Relaxed structures from a DFT study of Cl substituting for Mo at the coincidence interface of tetragonal MoSi2(110) with Ti(0001)

They can include metastable forms and reference structures, such as a clean host or a free molecule. Learned potentials proposed many of the starting structures, and made any amorphous part.

A periodic cell (ClMo23Si48Ti36), relaxed in r2SCAN with the first 21 atoms held:
108
Lattice="9.0347 0 0 4.4959 7.8367 0 -0.3944 -0.2284 22.7739" pbc="T T T"
Ti 10.515 4.364 19.083
Ti 2.944 1.772 19.324
Ti 8.995 6.924 19.324
Ti 9.066 1.795 19.374
Ti 4.445 4.382 19.382
Ti 7.566 4.385 19.374
Ti 12.007 6.927 19.382
Ti 5.987 1.741 19.536
Ti 5.987 6.974 19.546
Si 1.507 1.673 21.552
Si 3.768 3.001 21.553
Si 8.192 3.019 21.574
Mo 10.505 4.358 21.635
Si 3.793 5.704 21.577
Si 8.194 5.726 21.552
Si 10.471 7.027 21.553
Mo 8.253 0.445 21.748
Mo 5.99 4.352 21.748
Mo 3.745 0.443 21.766
Si 5.981 1.738 21.974
Si 6.003 6.984 21.979
Si 7.53 0.005 1.149
Si 0.749 1.324 1.15
Si 5.253 3.936 1.149
Si 9.792 3.939 1.073
Si 7.519 5.235 1.149
Si 12.019 5.229 1.073
Si 3.041 0.029 1.232
Si 5.237 1.301 1.228
Mo 3.004 2.628 1.154
Mo 7.547 2.64 1.205
Mo 5.229 6.529 1.209
Mo 9.773 6.541 1.154
Mo 4.141 0.661 3.446
Mo 8.661 0.658 3.431
Si 1.892 1.981 3.415
Si 6.415 1.978 3.419
Si 4.115 3.275 3.413
Si 8.653 3.274 3.406
Mo 6.387 4.584 3.433
Mo 10.908 4.582 3.415
Si 4.124 5.885 3.432
Si 8.66 5.89 3.412
Si 6.367 7.184 3.442
Si 10.89 7.176 3.412
Si 5.252 1.304 5.65
Mo 7.537 2.603 5.647
Si 9.81 3.944 5.623
Si 3.036 0.02 5.709
Si 7.54 0.007 5.692
Si 0.75 1.308 5.691
Mo 3.013 2.616 5.692
Si 5.273 3.927 5.696
Si 2.976 5.215 5.699
Si 7.507 5.227 5.694
Mo 5.246 6.548 5.689
Mo 9.768 6.537 5.69
Si 6.413 1.906 7.792
Si 8.715 3.221 7.763
Mo 4.188 0.681 7.945
Mo 6.4 4.563 7.868
Mo 10.881 4.554 7.926
Si 4.172 5.873 7.891
Si 6.367 7.153 7.897
Mo 8.658 0.654 7.967
Si 1.874 1.975 8.021
Si 4.161 3.271 8.025
Si 8.647 5.872 8.002
Si 10.898 7.193 8.01
Si 2.933 0.039 9.913
Cl 7.418 3.359 9.901
Si 3.003 5.339 9.914
Mo 2.977 2.663 10.218
Mo 5.272 6.514 10.152
Mo 9.761 6.562 10.21
Si 7.594 0 10.442
Si 0.801 1.221 10.488
Si 4.946 1.197 10.676
Si 4.898 4.152 10.831
Si 10.088 4.188 10.8
Si 7.516 5.626 10.804
Ti 7.497 2.675 12.3
Ti 3.014 0.097 12.412
Ti 2.981 5.293 12.446
Ti 6.075 0.105 12.635
Ti -0.036 0.09 12.713
Ti 1.405 2.586 12.681
Ti 4.552 2.624 12.793
Ti 6.02 5.261 12.803
Ti 8.969 5.259 12.853
Ti 8.877 1.85 14.824
Ti 11.969 6.892 14.841
Ti 8.939 7.154 14.841
Ti 2.943 1.67 14.851
Ti 6.127 1.766 14.858
Ti 7.421 4.216 14.887
Ti 10.654 4.38 14.853
Ti 4.422 4.475 14.904
Ti 6.107 7.055 14.866
Ti 8.988 5.274 16.997
Ti 0.039 0.003 17.129
Ti 1.473 2.6 17.056
Ti 4.536 2.631 17.119
Ti 3.023 5.282 17.11
Ti 2.95 -0.004 17.172
Ti 6.027 0.065 17.171
Ti 7.473 2.608 17.203
Ti 5.996 5.329 17.186

A periodic cell (ClMo23Si48Ti36), relaxed in r2SCAN with the first 21 atoms held:
108
Lattice="9.0347 0 0 4.4959 7.8367 0 -0.3944 -0.2284 22.7739" pbc="T T T"
Ti 10.515 4.364 19.083
Ti 2.944 1.772 19.324
Ti 8.995 6.924 19.324
Ti 9.066 1.795 19.374
Ti 4.445 4.382 19.382
Ti 7.566 4.385 19.374
Ti 12.007 6.927 19.382
Ti 5.987 1.741 19.536
Ti 5.987 6.974 19.546
Si 1.507 1.673 21.552
Si 3.768 3.001 21.553
Si 8.192 3.019 21.574
Mo 10.505 4.358 21.635
Si 3.793 5.704 21.577
Si 8.194 5.726 21.552
Si 10.471 7.027 21.553
Mo 8.253 0.445 21.748
Mo 5.99 4.352 21.748
Mo 3.745 0.443 21.766
Si 5.981 1.738 21.974
Si 6.003 6.984 21.979
Si 9.798 3.93 1.082
Si 2.99 5.22 1.082
Si 3.052 0.023 1.237
Si 7.538 -0.001 1.153
Si 0.755 1.317 1.158
Si 5.25 1.295 1.238
Mo 3.012 2.621 1.158
Mo 7.553 2.631 1.216
Si 5.264 3.928 1.157
Si 7.528 5.226 1.152
Mo 5.238 6.523 1.215
Mo 9.781 6.533 1.16
Mo 8.673 0.645 3.45
Si 1.905 1.968 3.422
Si 4.133 3.257 3.42
Si 8.664 3.258 3.442
Mo 6.407 4.568 3.45
Mo 10.922 4.561 3.426
Si 4.14 5.871 3.43
Si 8.681 5.874 3.423
Si 6.385 7.169 3.442
Si 10.903 7.163 3.424
Mo 4.158 0.653 3.455
Si 6.433 1.964 3.455
Si 3.059 -0.01 5.688
Si 7.559 -0.009 5.729
Si 0.754 1.285 5.7
Si 5.297 1.286 5.699
Mo 3.034 2.593 5.714
Mo 7.551 2.596 5.715
Si 5.309 3.906 5.697
Si 9.805 3.908 5.68
Si 3.005 5.203 5.666
Si 7.544 5.198 5.726
Mo 5.279 6.515 5.686
Mo 9.796 6.518 5.695
Mo 10.924 4.53 7.908
Si 4.192 5.851 7.887
Si 6.389 7.134 7.878
Mo 4.201 0.633 7.953
Mo 8.662 0.613 8.006
Si 1.896 1.934 7.973
Si 6.451 1.944 8.019
Si 4.187 3.245 7.972
Si 8.686 3.231 8.021
Mo 6.448 4.549 7.992
Si 8.717 5.876 8.029
Si 10.897 7.134 8.019
Si 2.911 0.059 9.917
Si 3.031 5.236 9.923
Mo 3.044 2.61 10.145
Mo 5.318 6.517 10.127
Si 5.322 1.425 10.248
Si 7.621 -0.091 10.342
Mo 7.598 2.565 10.268
Si 9.867 3.995 10.251
Si 7.458 5.114 10.312
Si 0.793 1.266 10.371
Si 5.225 3.981 10.404
Cl 9.081 6.984 11.942
Ti 3.091 5.223 12.35
Ti 2.582 0.287 12.399
Ti 6.325 0.441 12.515
Ti 1.437 2.7 12.48
Ti 8.809 4.833 12.527
Ti -0.039 0.064 12.592
Ti 4.439 2.619 12.564
Ti 5.97 5.326 12.599
Ti 7.314 2.783 12.88
Ti 8.927 7.09 14.588
Ti 2.905 1.757 14.81
Ti 8.987 1.809 14.782
Ti 4.438 4.422 14.759
Ti 10.507 4.388 14.77
Ti 11.967 7.039 14.823
Ti 5.865 1.793 14.942
Ti 5.972 7.039 14.857
Ti 7.372 4.471 14.964
Ti 1.423 2.61 17.049
Ti 3.025 5.271 17.041
Ti 8.988 5.368 17
Ti 2.998 -0.036 17.087
Ti 5.918 0.039 17.113
Ti 0.026 0.058 17.146
Ti 4.491 2.708 17.149
Ti 7.486 2.585 17.18
Ti 5.913 5.317 17.179

A periodic cell (ClMo23Si48Ti36), relaxed in r2SCAN with the first 21 atoms held:
108
Lattice="9.0347 0 0 4.4959 7.8367 0 -0.3944 -0.2284 22.7739" pbc="T T T"
Ti 10.515 4.364 19.083
Ti 2.944 1.772 19.324
Ti 8.995 6.924 19.324
Ti 9.066 1.795 19.374
Ti 4.445 4.382 19.382
Ti 7.566 4.385 19.374
Ti 12.007 6.927 19.382
Ti 5.987 1.741 19.536
Ti 5.987 6.974 19.546
Si 1.507 1.673 21.552
Si 3.768 3.001 21.553
Si 8.192 3.019 21.574
Mo 10.505 4.358 21.635
Si 3.793 5.704 21.577
Si 8.194 5.726 21.552
Si 10.471 7.027 21.553
Mo 8.253 0.445 21.748
Mo 5.99 4.352 21.748
Mo 3.745 0.443 21.766
Si 5.981 1.738 21.974
Si 6.003 6.984 21.979
Si 9.785 3.941 1.079
Si 12.011 5.23 1.079
Si 3.036 0.032 1.236
Si 7.524 0.009 1.152
Si 5.234 1.305 1.236
Si 9.776 1.327 1.153
Mo 2.998 2.63 1.157
Mo 7.54 2.641 1.214
Si 5.249 3.937 1.152
Si 7.513 5.235 1.153
Mo 5.223 6.532 1.214
Mo 9.766 6.543 1.157
Mo 8.646 0.667 3.445
Si 1.878 1.986 3.412
Si 4.105 3.277 3.414
Si 8.638 3.277 3.438
Mo 6.379 4.582 3.445
Mo 10.894 4.584 3.423
Si 4.115 5.89 3.436
Si 8.65 5.892 3.412
Si 6.354 7.186 3.449
Si 10.879 7.181 3.414
Mo 4.131 0.666 3.453
Si 6.406 1.984 3.45
Si 3.006 0.014 5.707
Si 7.53 0.021 5.693
Si 0.724 1.312 5.693
Si 5.253 1.316 5.683
Mo 2.994 2.62 5.681
Mo 7.511 2.624 5.729
Si 5.263 3.936 5.693
Si 9.77 3.932 5.666
Si 2.973 5.228 5.69
Si 7.491 5.226 5.693
Mo 5.236 6.539 5.7
Mo 9.756 6.544 5.68
Mo 4.147 0.675 7.915
Si 1.868 1.969 7.947
Si 4.106 3.275 7.926
Mo 10.857 4.561 7.891
Si 8.631 5.89 7.947
Si 10.877 7.182 7.926
Mo 8.646 0.659 8.005
Si 6.386 1.972 8.021
Si 8.635 3.275 8.029
Mo 6.371 4.585 8.005
Si 4.152 5.911 7.974
Si 6.315 7.163 7.969
Si 2.981 -0.001 9.942
Si 2.905 5.188 9.928
Mo 3.002 2.645 10.123
Mo 9.783 6.538 10.123
Si 7.393 0.124 10.199
Si 5.285 3.765 10.199
Si 0.797 1.328 10.288
Mo 7.518 2.627 10.258
Si 7.542 5.281 10.289
Si 5.125 1.241 10.367
Si 9.809 3.954 10.357
Cl 4.899 6.344 11.197
Ti 3.242 0.151 12.383
Ti 2.935 5.205 12.424
Ti 6.074 0.089 12.534
Ti 1.454 2.58 12.549
Ti 4.598 2.638 12.533
Ti 8.956 5.228 12.549
Ti 8.947 0.202 12.632
Ti 6.125 5.075 12.633
Ti 7.573 2.66 12.848
Ti 10.545 4.382 14.739
Ti 3.046 1.734 14.758
Ti 4.502 4.362 14.797
Ti 6.067 7.021 14.812
Ti 9.013 7.03 14.758
Ti 12.019 6.985 14.797
Ti 5.982 1.738 14.855
Ti 9.047 1.761 14.925
Ti 7.528 4.385 14.925
Ti 1.525 2.623 17.044
Ti 3.027 5.26 17.041
Ti 9.028 5.269 17.044
Ti 2.956 -0.014 17.103
Ti 6.036 0.052 17.146
Ti 4.547 2.624 17.147
Ti 0.067 -0.037 17.16
Ti 7.468 2.599 17.195
Ti 5.995 5.328 17.16

A slab (ClMo23Si48Ti36, net moment 10.1 μB), relaxed in r2SCAN with the first 21 atoms held:
108
Lattice="9.0347 0 0 4.4959 7.8367 0 0 0 33.43" pbc="T T F"
Ti 10.516 4.363 13.016
Ti 2.945 1.771 13.257
Ti 9.066 1.794 13.306
Ti 4.446 4.381 13.315
Ti 7.566 4.384 13.306
Ti 8.995 6.923 13.257
Ti 12.007 6.926 13.315
Ti 5.987 1.74 13.469
Ti 5.987 6.973 13.479
Si 1.507 1.672 15.484
Si 3.769 3 15.485
Si 8.193 3.018 15.507
Si 3.794 5.703 15.51
Si 8.194 5.725 15.484
Si 10.472 7.026 15.485
Mo 10.506 4.357 15.568
Mo 3.746 0.442 15.699
Mo 8.253 0.444 15.681
Mo 5.991 4.351 15.681
Si 5.982 1.737 15.907
Si 6.004 6.983 15.912
Ti 2.999 0.01 6.519
Ti 6.014 0.014 6.548
Ti 9.026 0.011 6.55
Ti 4.503 2.622 6.544
Ti 7.511 2.623 6.516
Ti 12.03 5.24 6.511
Ti 10.523 2.612 6.558
Ti 6 5.237 6.552
Ti 9 5.24 6.555
Ti 3.014 1.721 8.691
Ti 8.97 1.75 8.697
Ti 6.021 1.762 8.713
Ti 7.483 4.323 8.697
Ti 4.483 4.361 8.69
Ti 10.538 4.378 8.663
Ti 6.002 6.983 8.717
Ti 8.985 7.005 8.69
Ti 12.011 6.967 8.69
Ti 10.52 2.593 10.976
Ti 8.983 5.247 10.978
Ti 3.027 5.258 11.003
Ti 6.024 0.049 11.084
Ti 4.54 2.614 11.084
Ti 7.479 2.604 11.107
Ti 6.001 5.293 11.096
Ti 4.537 7.821 11.097
Ti 7.44 7.814 11.079
Si 9.395 3.714 17.79
Si 11.621 5.004 17.788
Si 4.843 1.077 17.946
Si 9.386 1.099 17.862
Mo 2.608 2.403 17.867
Mo 7.15 2.413 17.921
Si 4.859 3.71 17.861
Si 7.123 5.007 17.862
Mo 4.833 6.305 17.922
Mo 9.376 6.316 17.867
Si 7.14 7.641 17.947
Si 11.63 7.618 17.862
Si 1.489 1.76 20.12
Si 3.72 3.053 20.123
Mo 5.994 4.354 20.146
Mo 10.51 4.36 20.143
Si 8.262 5.666 20.124
Si 10.493 6.957 20.121
Mo 3.741 0.44 20.172
Mo 8.258 0.445 20.154
Si 6.015 1.757 20.162
Si 8.254 3.054 20.151
Si 3.731 5.665 20.155
Si 5.965 6.959 20.165
Si 4.863 1.087 22.414
Si 9.384 1.083 22.397
Mo 2.612 2.402 22.404
Mo 7.123 2.41 22.431
Si 4.878 3.719 22.392
Si 9.396 3.714 22.4
Si 7.102 5.006 22.393
Si 11.631 5.016 22.417
Mo 4.86 6.305 22.405
Mo 9.369 6.317 22.406
Si 7.105 7.625 22.434
Si 11.64 7.621 22.398
Mo 8.265 0.433 24.62
Si 3.698 3.046 24.615
Si 8.268 5.686 24.632
Mo 3.725 0.434 24.672
Si 6.026 1.724 24.704
Si 1.496 1.76 24.671
Si 8.261 3.02 24.704
Mo 5.99 4.372 24.721
Mo 10.522 4.372 24.667
Si 10.483 6.963 24.669
Si 3.768 5.696 24.759
Si 5.938 6.952 24.757
Si 9.436 1.002 26.848
Mo 7.182 2.302 26.848
Mo 2.648 2.435 26.82
Si 4.856 3.475 26.753
Si 7.274 4.923 26.84
Mo 9.33 6.303 26.815
Si 11.689 7.543 26.849
Si 11.588 5.032 26.944
Si 4.857 1 26.975
Si 9.463 3.689 26.951
Si 7.129 7.674 26.954
Cl 6.379 4.084 28.806

A slab (ClMo23Si48Ti36, net moment 10.1 μB), relaxed in r2SCAN with the first 21 atoms held:
108
Lattice="9.0347 0 0 4.4959 7.8367 0 0 0 33.43" pbc="T T F"
Ti 10.516 4.363 13.016
Ti 2.945 1.771 13.257
Ti 9.066 1.794 13.306
Ti 4.446 4.381 13.315
Ti 7.566 4.384 13.306
Ti 8.995 6.923 13.257
Ti 12.007 6.926 13.315
Ti 5.987 1.74 13.469
Ti 5.987 6.973 13.479
Si 1.507 1.672 15.484
Si 3.769 3 15.485
Si 8.193 3.018 15.507
Si 3.794 5.703 15.51
Si 8.194 5.725 15.484
Si 10.472 7.026 15.485
Mo 10.506 4.357 15.568
Mo 3.746 0.442 15.699
Mo 8.253 0.444 15.681
Mo 5.991 4.351 15.681
Si 5.982 1.737 15.907
Si 6.004 6.983 15.912
Ti 2.999 0.01 6.52
Ti 6.014 0.014 6.547
Ti 9.026 0.011 6.55
Ti 4.503 2.622 6.545
Ti 7.511 2.623 6.516
Ti 12.031 5.24 6.512
Ti 10.523 2.612 6.557
Ti 6 5.237 6.551
Ti 9.001 5.24 6.555
Ti 3.014 1.722 8.691
Ti 6.021 1.761 8.712
Ti 8.972 1.75 8.697
Ti 7.483 4.324 8.697
Ti 4.484 4.362 8.69
Ti 10.538 4.377 8.663
Ti 6.002 6.982 8.717
Ti 8.986 7.005 8.69
Ti 12.011 6.968 8.69
Ti 10.52 2.593 10.977
Ti 8.983 5.247 10.977
Ti 3.027 5.258 11.002
Ti 6.024 0.05 11.084
Ti 4.54 2.614 11.084
Ti 7.479 2.604 11.107
Ti 6.001 5.293 11.096
Ti 4.537 7.821 11.097
Ti 7.44 7.814 11.079
Si 9.395 3.714 17.79
Si 11.622 5.004 17.788
Si 4.843 1.077 17.946
Si 9.386 1.099 17.862
Mo 2.608 2.403 17.867
Mo 7.15 2.413 17.921
Si 4.859 3.71 17.861
Si 7.123 5.007 17.862
Mo 4.833 6.305 17.922
Mo 9.376 6.316 17.867
Si 7.14 7.641 17.947
Si 11.63 7.618 17.861
Si 1.49 1.761 20.122
Si 3.72 3.053 20.123
Mo 5.994 4.354 20.145
Mo 10.51 4.36 20.143
Si 8.262 5.666 20.124
Si 10.493 6.957 20.12
Mo 3.742 0.44 20.171
Mo 8.258 0.445 20.154
Si 6.015 1.757 20.162
Si 8.254 3.054 20.151
Si 3.731 5.665 20.156
Si 5.965 6.959 20.164
Si 4.863 1.088 22.415
Si 9.385 1.084 22.398
Mo 2.613 2.402 22.405
Mo 7.123 2.41 22.43
Si 4.876 3.719 22.393
Si 9.398 3.713 22.398
Si 7.101 5.006 22.392
Si 11.632 5.014 22.419
Mo 4.86 6.305 22.405
Mo 9.369 6.317 22.404
Si 7.104 7.626 22.432
Si 11.64 7.621 22.397
Mo 8.266 0.432 24.619
Si 3.707 3.046 24.631
Si 8.271 5.693 24.617
Mo 3.726 0.436 24.669
Si 6.027 1.724 24.704
Si 1.498 1.76 24.67
Si 8.263 3.019 24.702
Mo 5.982 4.367 24.721
Mo 10.523 4.372 24.67
Si 10.483 6.964 24.672
Si 3.765 5.695 24.754
Si 5.935 6.952 24.761
Si 9.431 0.999 26.849
Mo 7.186 2.301 26.845
Mo 2.646 2.432 26.815
Si 4.865 3.523 26.832
Si 7.318 4.902 26.761
Mo 9.324 6.301 26.82
Si 11.687 7.535 26.848
Si 7.12 7.677 26.947
Si 4.848 1.012 26.954
Si 9.469 3.672 26.971
Si 11.584 5.023 26.953
Cl 6.064 3.913 28.796

A slab (ClMo23Si48Ti36, net moment 10.1 μB), relaxed in r2SCAN with the first 21 atoms held:
108
Lattice="9.0347 0 0 4.4959 7.8367 0 0 0 33.43" pbc="T T F"
Ti 10.516 4.363 13.016
Ti 2.945 1.771 13.257
Ti 9.066 1.794 13.306
Ti 4.446 4.381 13.315
Ti 7.566 4.384 13.306
Ti 8.995 6.923 13.257
Ti 12.007 6.926 13.315
Ti 5.987 1.74 13.469
Ti 5.987 6.973 13.479
Si 1.507 1.672 15.484
Si 3.769 3 15.485
Si 8.193 3.018 15.507
Si 3.794 5.703 15.51
Si 8.194 5.725 15.484
Si 10.472 7.026 15.485
Mo 10.506 4.357 15.568
Mo 3.746 0.442 15.699
Mo 8.253 0.444 15.681
Mo 5.991 4.351 15.681
Si 5.982 1.737 15.907
Si 6.004 6.983 15.912
Ti 2.999 0.01 6.519
Ti 6.014 0.014 6.549
Ti 9.026 0.01 6.549
Ti 4.503 2.622 6.544
Ti 7.511 2.623 6.515
Ti 12.03 5.241 6.51
Ti 10.523 2.612 6.56
Ti 6 5.237 6.553
Ti 9 5.24 6.554
Ti 3.015 1.72 8.692
Ti 8.969 1.75 8.697
Ti 6.022 1.763 8.713
Ti 7.484 4.322 8.697
Ti 4.481 4.361 8.689
Ti 10.539 4.38 8.663
Ti 6.002 6.984 8.717
Ti 8.984 7.004 8.69
Ti 12.012 6.966 8.691
Ti 10.519 2.593 10.976
Ti 8.983 5.247 10.978
Ti 3.027 5.258 11.003
Ti 6.024 0.049 11.083
Ti 4.54 2.614 11.084
Ti 7.479 2.604 11.107
Ti 6.001 5.293 11.096
Ti 4.537 7.822 11.097
Ti 7.44 7.814 11.079
Si 9.394 3.713 17.788
Si 11.621 5.002 17.791
Si 4.844 1.077 17.945
Si 9.386 1.098 17.862
Mo 2.608 2.402 17.867
Mo 7.15 2.412 17.922
Si 4.859 3.71 17.861
Si 7.122 5.007 17.862
Mo 4.832 6.305 17.921
Mo 9.376 6.315 17.867
Si 7.141 7.641 17.948
Si 11.63 7.617 17.862
Si 1.489 1.76 20.121
Si 3.721 3.051 20.124
Mo 5.988 4.363 20.145
Mo 10.507 4.357 20.143
Si 8.262 5.664 20.124
Si 10.493 6.956 20.121
Mo 3.746 0.441 20.172
Mo 8.263 0.434 20.154
Si 6.018 1.758 20.164
Si 8.251 3.051 20.154
Si 3.728 5.663 20.152
Si 5.968 6.96 20.163
Si 4.878 1.091 22.433
Si 9.377 1.096 22.398
Mo 2.614 2.4 22.405
Mo 7.122 2.411 22.405
Si 4.881 3.71 22.392
Si 9.386 3.702 22.419
Si 7.106 4.997 22.392
Si 11.62 5.003 22.399
Mo 4.859 6.306 22.43
Mo 9.37 6.314 22.405
Si 7.12 7.629 22.414
Si 11.633 7.633 22.398
Mo 8.255 0.448 24.619
Si 3.714 3.026 24.623
Si 8.279 5.67 24.625
Mo 3.761 0.444 24.671
Si 1.501 1.753 24.672
Mo 5.997 4.348 24.721
Mo 10.495 4.344 24.669
Si 3.72 5.698 24.702
Si 5.956 6.993 24.704
Si 10.485 6.956 24.671
Si 6.047 1.764 24.759
Si 8.216 3.021 24.756
Si 9.33 1.18 26.848
Mo 2.66 2.415 26.818
Si 4.688 3.805 26.793
Si 7.118 5.208 26.801
Mo 9.335 6.28 26.818
Mo 4.798 6.417 26.843
Si 11.583 7.716 26.849
Si 4.859 1.036 26.951
Si 9.436 3.688 26.951
Si 11.553 5.038 26.963
Si 7.13 7.707 26.963
Cl 5.806 4.713 28.776
